Relaxed structures: amorphous Sn50Si30Ge20 oxide

A learned potential made each cell by melting and quenching, and DFT then relaxed it at 0 K.

A cell of the glass, with its volume free (Ge7O68Si10Sn17), relaxed in r2SCAN+rVV10:
102
Lattice="11.132 0 0 0 11.132 0 0 0 11.132" pbc="T T T"
Sn 5.695 3.394 0.028
O 2.629 5.775 0.072
Sn 5.96 8.141 0.054
O 10.013 9.458 0.053
O 9.074 3.979 0.174
O 2.084 8.236 0.817
Sn 10.971 7.601 0.934
Ge 4.923 0.056 0.952
Sn 10.878 4.135 0.971
O 3.227 0.266 1.116
Si 3.049 6.906 1.141
O 4.623 7.162 1.099
O 0.574 10.986 1.192
O 1.358 3.127 1.309
O 4.125 3.571 1.278
O 8.998 6.933 1.33
Sn 7.975 4.947 1.433
O 0.316 5.875 1.634
O 6.918 8.569 1.782
O 6.644 3.396 1.924
Sn 2.191 9.934 2.001
O 5.89 0.463 2.379
Si 7.913 7.524 2.462
O 0.211 8.839 2.533
O 8.626 10.581 2.626
O 9.78 3.906 2.722
O 2.672 6.637 2.706
O 7.191 6.075 2.826
O 3.826 9.402 2.938
Sn 4.987 3.416 3.125
Sn 10.5 10.579 3.171
Ge 7.102 10.824 3.425
O 10.388 1.401 3.513
O 3.625 2.165 3.743
O 8.764 8.061 3.728
O 1.434 10.946 3.66
Si 10.055 2.883 3.955
O 4.616 5.114 4.225
Ge 3.139 6.215 4.287
O 6.489 9.488 4.341
O 2.062 4.702 4.4
O 7.326 0.975 4.638
Sn 4.556 9.475 4.74
Sn 2.188 2.695 4.924
O 8.806 3.12 4.94
O 6.215 3.425 4.874
O 0.178 3.317 4.978
O 4.273 7.436 5.057
Si 7.437 2.389 5.326
O 9.951 6.093 5.281
Ge 8.717 7.325 5.315
O 10.806 9.952 5.288
Ge 1.355 10.533 5.39
O 4.597 0.178 5.619
O 7.17 6.619 5.632
Sn 0.538 5.322 5.661
O 1.986 6.742 5.703
O 2.572 9.383 5.805
Sn 5.868 5.255 5.884
O 1.656 1.029 6.063
O 8.766 8.623 6.463
O 2.877 3.25 6.714
O 7.358 2.496 6.917
Sn 3.342 7.689 6.983
O 4.842 9.04 6.984
O 4.504 5.924 7.24
Ge 10.035 9.574 7.182
Ge 4.745 10.797 7.292
O 10.59 0.149 7.37
O 0.518 4.981 7.575
O 0.26 8.559 7.649
O 6.77 4.719 7.793
O 6.284 0.078 7.976
Sn 2.352 1.848 7.984
O 0.094 2.444 8.18
Si 7.827 3.358 8.22
O 3.406 0.21 8.263
O 9.246 4.152 8.384
Si 10.239 1.151 8.577
Si 10.866 4.054 8.62
O 8.719 1.666 8.706
O 2.427 7.721 8.699
O 9.131 9.83 8.736
Sn 5.451 5.627 9.097
Si 0.974 8.311 9.113
O 5.234 7.481 9.439
O 6.895 2.883 9.522
Sn 6.979 0.822 9.594
O 4.359 4.086 9.76
O 2.408 2.224 9.868
O 1.105 9.796 9.856
O 10.686 0.748 10.076
O 0.381 4.264 10.084
O 0.094 7.365 10.084
Si 8.635 9.459 10.214
O 7.767 8.138 10.299
Si 0.093 10.583 10.841
O 7.921 10.802 10.81
O 5.268 9.959 10.915
O 5.554 1.386 10.986
Sn 2.539 3.825 10.997
O 6.561 5.232 10.964

A cell of the glass, with its volume free (Ge7O68Si10Sn17), relaxed in r2SCAN+rVV10:
102
Lattice="11.1857 0 0 0 11.1857 0 0 0 11.1857" pbc="T T T"
O 2.412 0.4 0.111
Ge 0.909 7.154 0.108
O 10.398 7.376 0.131
O 10.056 10.209 0.097
O 4.848 9.326 0.234
Si 2.211 4.3 0.547
Sn 2.897 9.699 0.51
Ge 9.725 0.618 0.607
Sn 7.107 2.631 0.67
O 8.24 4.249 0.651
O 1.096 5.489 1.027
Sn 9.122 8.641 1.011
O 7.778 7.088 1.078
Sn 6.356 10.582 1.058
O 3.644 4.734 1.231
O 8.055 0.915 1.251
O 1.745 3.09 1.546
O 1.817 7.997 1.459
Sn 1.657 1.1 1.828
O 10.854 1.177 1.784
Ge 8.285 5.585 1.772
O 6.121 2.739 2.335
O 2.087 10.311 2.315
O 4.951 10.939 2.356
O 7.551 9.627 2.487
O 9.689 6.239 2.717
O 10.166 8.994 2.658
O 3.549 1.833 2.787
O 10.423 3.691 2.815
Sn 3.385 3.823 2.956
Sn 0.843 8.901 3.128
Sn 0.31 5.337 3.192
O 7.527 5.009 3.343
Si 4.421 0.679 3.533
O 1.187 1.264 3.895
O 1.958 4.624 3.976
Sn 6.69 3.28 4.141
Si 7.488 9.16 4.066
O 9.533 0.621 4.195
Sn 10.44 2.325 4.155
O 0.832 7.176 4.192
O 7.352 7.568 4.173
O 4.783 4.073 4.297
O 5.664 1.253 4.494
O 3.417 11.148 4.568
Sn 8.661 6.179 4.669
O 6.216 9.948 4.748
O 1.048 9.905 4.807
Si 1.835 0.121 4.937
O 8.718 9.614 5.035
O 8.414 2.919 5.095
O 10.531 5.305 5.071
Si 6.169 0.116 5.627
Si 9.069 11.088 5.558
O 11.139 2.676 5.948
O 4.248 5.917 6.024
O 7.641 0.535 6.139
O 6.085 3.392 6.146
Ge 4.459 4.168 6.19
Sn 0.115 6.824 6.167
O 9.375 7.444 6.207
O 7.958 5.233 6.302
O 3.204 2.979 6.409
O 1.691 0.587 6.486
O 4.622 8.484 6.481
O 10.136 0.032 6.777
O 5.067 0.09 6.789
Ge 0.165 1.3 6.98
Si 4.621 7.011 7.147
Sn 7.793 3.23 7.186
O 1.133 8.067 7.26
Ge 4.612 9.831 7.637
O 1.437 4.535 7.807
Sn 8.447 6.447 7.837
O 10.478 5.924 7.942
O 6.046 6.673 7.9
O 9.46 2.57 7.966
O 4.501 4.326 8.157
O 6.699 2.02 8.446
Sn 2.789 3.142 8.399
O 3.56 7.065 8.412
O 3.022 9.838 8.362
Ge 2.259 8.238 8.572
O 0.565 1.848 8.651
O 7.703 4.677 8.747
O 5.883 9.614 8.787
Si 0.418 5.169 8.878
O 4.017 1.72 9.119
Si 10.372 2.598 9.288
O 8.175 7.639 9.312
Sn 5.844 5.125 9.376
Si 5.547 1.928 9.548
O 1.187 6.33 9.718
O 10.796 4.08 9.783
Sn 6.387 8.194 10.043
O 2.352 3.872 10.222
O 1.836 8.576 10.287
O 9.639 1.818 10.489
O 5.769 3.386 10.468
O 5.522 6.53 10.664
O 6.013 1.027 10.897
O 7.517 9.476 11.09

A cell of the glass, with its volume free (Ge6O66Si10Sn17), relaxed in r2SCAN+rVV10:
99
Lattice="11.0503 0 0 0 11.0503 0 0 0 11.0503" pbc="T T T"
Ge 9.607 5.123 0.004
O 2.293 2.162 0.12
Sn 9.921 8.653 0.218
Sn 6.086 4.576 0.649
Si 9.092 0.777 0.807
O 8.02 5.474 0.772
O 1.313 10.978 0.777
O 9.64 10.345 1.114
O 4.797 3.089 1.247
O 10.526 4.285 1.177
O 1.777 7.235 1.348
Si 1.754 1.356 1.421
Ge 5.646 9.684 1.598
O 2.557 4.722 1.696
O 5.583 0.385 1.824
O 5.802 6.181 1.838
Sn 7.608 7.246 1.767
O 7.27 9.198 1.977
O 8.795 1.697 2.118
O 9.668 7.614 2.103
O 0.548 1.932 2.264
Ge 4.622 1.738 2.4
Si 2.211 6.098 2.409
O 2.994 1.166 2.481
Sn 10.098 3.098 2.691
O 4.677 8.745 2.707
O 0.749 5.916 3.346
O 3.258 6.558 3.52
Ge 10.663 7.307 3.554
O 9.155 4.593 3.682
Sn 5.131 7.03 3.715
O 7.219 7.026 3.705
O 5.131 2.478 3.932
O 0.232 8.884 4.033
O 2.7 3.903 4.356
O 0.089 3.003 4.575
O 10.673 0.345 4.747
O 8.766 9.617 4.733
Ge 4.348 3.76 4.858
O 9.629 6.855 4.889
O 5.282 5.272 4.977
Si 10.358 9.827 4.993
Sn 1.161 4.781 5.246
Sn 7.887 7.96 5.347
Ge 8.915 4.916 5.424
Si 0.162 1.66 5.522
O 5.795 7.813 5.638
O 1.603 6.653 5.705
O 7.895 3.474 5.758
O 1.615 1.367 6.114
O 7.831 6.107 6.326
O 10.424 4.832 6.416
O 4.242 3.214 6.588
O 10.579 9.416 6.61
O 6.371 1.025 6.734
Sn 8.105 1.905 6.847
O 10.168 1.981 6.772
Sn 5.917 6.293 6.999
O 1.789 4.146 7.072
O 8.056 8.709 7.288
O 3.433 8.762 7.321
O 3.952 5.735 7.442
Sn 2.394 7.126 7.405
Sn 2.484 2.184 7.651
Si 9.371 9.605 7.678
O 8.97 0.123 7.781
O 3.853 0.745 7.807
Si 4.48 4.22 7.924
Si 5.436 0.676 8.023
O 6.057 4.535 8.005
Sn 0.312 4.648 8.395
O 0.712 6.676 8.438
O 5.808 10.177 8.5
O 5.892 7.528 8.67
O 8.391 2.282 8.81
O 0.769 2.641 8.758
Sn 10.34 1.342 8.949
O 3.575 3.343 8.956
O 0.717 11.011 9.084
Sn 4.214 8.921 9.163
O 5.889 1.65 9.26
O 9.314 9.271 9.297
O 9.649 4.563 9.403
Sn 7.166 8.875 9.426
O 3.073 7.305 9.506
Si 7.281 1.95 10.014
O 1.544 4.904 10.116
O 3.058 10.192 10.088
Si 1.498 10.353 10.359
O 4.645 5.06 10.479
Sn 1.412 6.886 10.479
O 0.738 8.869 10.515
O 7.748 0.615 10.849
O 10.443 6.707 10.837
O 10.099 1.592 10.869
O 8.064 7.875 10.895
O 5.562 9.15 10.859
O 7.288 3.221 10.963
Sn 3.088 3.917 11.012

A cell of the glass, with its volume free (Ge7O66Si10Sn16), relaxed in r2SCAN+rVV10:
99
Lattice="10.9759 0 0 0 10.9759 0 0 0 10.9759" pbc="T T T"
O 10.867 8.947 0.102
O 7.756 9.12 0.099
O 6.859 2.614 0.337
O 8.905 4.45 0.555
Sn 5.839 9.87 0.595
Ge 3.49 6.477 0.944
Sn 1.922 9.163 0.915
Ge 2.728 1.403 1.037
O 1.365 4.553 1.035
O 5.161 7.043 1.038
Sn 9.156 8.01 1.179
O 3.986 9.529 1.381
O 6.674 0.509 1.797
O 1.17 1.751 1.824
O 4.915 3.416 1.932
O 2.35 7.409 1.947
O 10.273 6.561 2.04
O 7.603 6.65 1.96
Ge 6.423 2.479 2.052
O 3.852 1.005 2.288
Ge 0.897 3.41 2.257
Si 6.168 7.322 2.316
O 6.455 8.944 2.336
Sn 8.959 4.985 2.43
O 3.518 5.466 2.618
O 1.603 9.985 2.654
O 7.493 3.659 2.99
O 10.401 3.732 3.033
O 9.627 8.673 3.058
Si 4.064 4.016 3.16
Sn 3.411 10.349 3.406
Ge 6.738 0.043 3.497
O 2.531 3.318 3.459
O 5.434 6.915 3.708
O 6.204 1.757 3.799
Si 10.247 7.283 3.777
Sn 2.659 6.863 3.939
O 0.781 6.878 4.139
O 8.322 10.874 4.085
O 9.183 6.025 4.166
O 5.383 10.258 4.342
O 4.881 4.041 4.505
O 3.513 8.569 4.502
O 0.535 2.168 4.771
O 2.975 0.584 4.942
Ge 2.254 2.148 4.887
Sn 6.672 3.352 5.046
O 7.482 8.053 5.117
Sn 5.542 8.353 5.12
O 2.918 5.681 5.503
O 9.977 7.928 5.466
Sn 8.903 9.584 5.47
O 7.334 4.898 5.906
O 8.166 2.073 5.977
Sn 10.152 1.782 6.113
Sn 8.564 6.402 6.118
O 2.93 2.993 6.243
O 10.235 10.839 6.254
O 5.665 2.255 6.539
O 7.446 10.06 6.809
O 10.153 5.491 6.878
O 4.997 8.456 6.963
Ge 3.353 5.288 7.109
Sn 6.985 0.904 7.229
O 5.075 5.284 7.493
O 10.607 2.952 7.575
Sn 3.956 2.003 7.657
O 7.535 7.006 7.72
O 5.02 0.106 7.759
Si 10.307 4.475 8.109
O 2.8 6.624 8.117
Si 4.783 9.499 8.159
O 2.429 1.017 8.332
O 3.152 3.953 8.463
O 3.26 9.26 8.649
O 0.843 8.265 8.727
O 9.336 9.15 8.729
O 8.889 4.492 8.94
Si 2.391 7.913 8.925
O 7.495 1.246 9.092
O 0.548 4.951 9.088
O 5.329 2.696 9.165
Sn 7.703 8.208 9.192
O 0.24 10.79 9.152
Sn 5.085 4.695 9.381
O 5.797 9.026 9.414
Si 10.759 9.276 9.405
Si 1.38 0.857 9.535
O 0.732 2.222 10.039
Si 6.31 1.706 10.097
Sn 1.813 3.895 10.156
O 6.697 5.361 10.193
Si 8.331 5.221 10.259
O 8.792 6.839 10.371
O 5.337 0.497 10.533
O 3.589 5.25 10.65
O 2.642 7.716 10.563
O 2.137 0.069 10.876
O 3.239 2.605 10.884

A cell of the glass, with its volume free (Ge7O68Si10Sn17), relaxed in r2SCAN+rVV10:
102
Lattice="11.0232 0 0 0 11.0232 0 0 0 11.0232" pbc="T T T"
O 3.604 2.196 0
Sn 2.881 7.674 0.124
O 1.283 3.526 0.213
O 9.982 4.824 0.358
O 10.678 9.327 0.536
O 2.873 9.727 0.519
O 7.386 0.996 0.879
O 10.019 1.433 0.919
Si 8.566 2.135 0.908
Si 2.318 2.592 0.984
O 4.304 6.107 1.356
O 1.369 7.392 1.391
O 1.754 1.203 1.62
O 4.47 0.278 1.671
Si 0.345 8.559 1.796
O 6.885 9.107 1.836
Si 9.395 4.782 1.869
O 8.589 3.343 1.973
O 3.003 3.497 2.078
O 8.221 5.845 2.249
Ge 3.072 10.271 2.302
Sn 6.438 10.998 2.364
Sn 10.972 0.627 2.462
Ge 3.98 4.831 2.512
O 1.162 9.868 2.481
O 3.774 8.696 2.712
O 5.625 4.196 2.797
O 10.647 4.909 2.886
O 10.27 8.16 2.949
O 9.318 10.606 3.048
O 6.934 1.618 3.364
O 2.903 5.449 3.691
Sn 7.123 5.427 3.825
O 0.036 1.771 4.028
Ge 5.858 2.781 4.016
Si 9.647 9.315 4.015
O 4.182 2.337 4.088
O 5.7 6.717 4.057
O 5.767 10.378 4.117
O 2.788 10.857 4.08
Sn 5.157 8.554 4.173
Sn 10.814 5.563 4.725
O 1.125 7.034 4.874
O 8.433 8.745 4.93
O 10.948 9.85 4.869
O 6.77 3.877 5.026
O 8.797 5.738 5.005
Ge 3.4 1.182 5.184
O 3.444 8.207 5.342
Sn 1.699 9.232 5.319
Sn 2.955 6.261 5.427
Si 0.474 2.275 5.491
O 0.21 3.867 5.633
O 2.057 2.095 5.776
O 5.771 8.836 6.248
O 4.796 1.1 6.258
O 4.426 5.306 6.284
O 2.736 10.549 6.567
O 10.766 1.354 6.689
Ge 8.755 5.546 6.841
O 8.577 3.789 6.919
O 10.418 6.175 6.867
Sn 7.691 8.957 6.876
O 7.538 6.834 7.109
O 9.269 10.094 7.095
O 1.036 8.738 7.184
Sn 4.903 10.408 7.168
O 2.17 6.155 7.356
Si 9.94 0.388 7.668
O 6.76 10.684 7.879
Sn 3.83 5.327 8.149
Sn 0.585 7.055 8.319
O 8.814 1.325 8.435
Sn 1.966 10.035 8.464
O 3.827 3.471 8.704
Sn 8.927 3.391 8.789
O 8.445 5.451 8.836
O 5.695 5.896 8.809
O 4.015 9.734 8.793
Si 7.203 6.568 8.899
O 7.186 8.231 8.936
O 10.882 10.733 8.928
O 9.958 7.961 9.078
O 10.788 3.497 9.2
O 2.373 0.611 9.508
O 5.509 1.672 9.549
O 1.73 8.318 9.582
Sn 7.245 0.609 9.665
O 0.828 5.8 9.83
Ge 10.038 9.446 9.946
Si 4.644 2.99 9.993
O 3.449 5.961 10.038
O 8.428 10.052 10.305
O 8.08 2.655 10.413
Si 0.242 4.445 10.428
Sn 4.001 0.082 10.533
O 5.883 10.414 10.564
O 7.021 6.551 10.712
O 5.433 4.143 10.801
Ge 5.202 5.955 10.754
O 4.877 7.843 10.765
Sn 6.745 8.642 10.946

A cell of the glass, with its volume free (Ge6O66Si10Sn17), relaxed in r2SCAN+rVV10:
99
Lattice="10.8642 0 0 0 10.8642 0 0 0 10.8642" pbc="T T T"
O 3.418 7.512 0.291
O 1.237 5.524 0.69
O 1.691 1.493 0.76
O 5.15 1.69 0.856
Sn 2.43 9.283 0.977
Ge 4.219 6.187 1.106
O 9.489 7.47 1.059
Sn 8.628 0.424 1.442
O 8.254 2.646 1.425
Sn 7.538 6.643 1.67
O 6.924 10.507 1.836
Sn 0.039 6.391 1.944
O 4.118 9.605 1.901
O 9.028 5.16 2.05
O 3.559 4.988 2.246
Sn 5.171 0.378 2.348
O 6.623 4.594 2.287
O 1.481 7.927 2.276
O 5.383 6.678 2.389
Ge 1.886 1.315 2.503
Si 8.091 3.85 2.47
O 1.389 10.451 2.548
O 9.859 1.009 2.916
O 3.492 1.186 3.032
O 1.282 2.717 3.343
Ge 5.222 5.069 3.418
O 7.661 7.404 3.449
O 0.804 5.442 3.49
O 4.429 3.356 3.839
Sn 2.433 4.253 3.829
O 8.685 9.738 3.796
O 5.973 1.201 4.038
O 8.163 3.431 4.018
O 10.294 7.689 3.97
Sn 1.117 9.013 3.956
Si 8.722 8.21 4.322
Ge 9.63 0.199 4.457
O 3.904 5.576 4.668
Si 5.016 2.171 4.894
O 6.429 5.257 4.938
O 9.126 5.599 4.98
O 0.233 10.334 5.115
Si 7.937 4.551 5.22
O 1.715 7.478 5.213
Sn 0.173 6.001 5.347
O 3.107 9.488 5.443
O 3.811 1.297 5.583
O 8.684 0.935 5.725
O 1.546 4.542 5.723
O 8.51 8.262 5.927
O 5.58 3.123 6.081
O 0.065 2.389 6.279
Si 2.823 8.051 6.279
Sn 4.791 4.989 6.412
Si 3.495 10.835 6.412
O 8.228 3.697 6.57
Ge 9.236 2.292 6.668
O 3.957 7.025 6.798
O 10.428 6.849 6.997
O 7.65 6.166 7.212
Si 8.871 7.256 7.168
O 2.215 0.395 7.289
O 4.737 10.255 7.263
Sn 1.432 3.229 7.401
O 3.34 3.787 7.484
O 2.167 8.529 7.701
O 7.277 10.128 8.012
O 5.458 5.211 8.279
O 9.124 1.941 8.378
O 0.449 4.596 8.449
Si 5.757 9.838 8.466
O 10.303 9.931 8.535
O 8.682 7.68 8.774
O 5.445 8.241 8.789
Sn 1.354 10.476 8.902
O 1.123 1.722 9.093
O 2.855 5.899 9.131
Sn 7.062 6.175 9.133
Sn 3.504 7.792 9.063
Sn 8.63 0.107 9.167
O 4.928 2.378 9.205
Sn 4.087 4.119 9.393
O 0.595 7.201 9.642
Ge 1.178 5.535 9.777
O 2.994 9.672 9.837
O 5.429 10.707 9.788
O 8.078 4.719 10.015
O 7.286 1.536 10.074
Si 5.648 1.388 10.236
O 2.31 3.685 10.216
Sn 10.018 8.43 10.159
Sn 8.856 2.965 10.288
Si 1.165 2.556 10.531
O 9.683 1.1 10.727
O 10.715 3.449 10.818
O 4.992 5.14 10.827
O 6.78 7.143 10.836
O 0.688 9.685 10.819
O 8.576 9.706 10.778
